Relaxed surfaces of Nb3B4Sn2 (Immm)

Miller indices refer to the conventional cell with roughly a = 3.3 Å, b = 3.1 Å, c = 22.6 Å. A slab's termination, or an adsorbate's site, needn't be the most stable one. Unless it was free, the lattice is the bulk crystal's, which may come from another functional.

A (001) slab with H added as an adsorbate (B16HNb12Sn8), relaxed in RPBE with the first 20 atoms held:
37
Lattice="0 6.5003 0 -6.1862 -3.2502 0 0 0 24.4513" pbc="T T F"
Sn -3.093 -1.625 5.953
Sn -3.093 1.625 5.953
Sn 0 1.625 5.953
Sn 0 4.875 5.953
Nb -4.64 0 8.269
Nb -1.547 0 8.269
Nb -4.64 3.25 8.269
Nb -1.547 3.25 8.269
B -3.093 -1.625 9.141
B -3.093 1.625 9.141
B 0 1.625 9.141
B 0 4.875 9.141
B -4.64 -1.625 10.025
B -4.64 1.625 10.025
B -1.547 1.625 10.025
B -1.547 4.875 10.025
Nb -3.093 0 10.976
Nb 0 0 10.976
Nb -3.093 3.25 10.976
Nb 0 3.25 10.976
B -4.635 -1.625 11.927
B -4.641 1.625 11.929
B -1.551 1.625 11.927
B -1.545 4.875 11.928
B -3.094 1.625 12.813
B 0 1.625 12.789
B -3.092 4.875 12.812
B 0 4.875 12.819
Nb -4.643 0.003 13.687
Nb -1.543 -0.004 13.688
Nb -4.643 3.247 13.688
Nb -1.544 3.254 13.688
Sn -6.185 -1.621 15.702
Sn -3.136 1.621 16
Sn -3.05 4.872 16.01
Sn 0.001 4.879 16.019
H -0.002 1.631 17.449
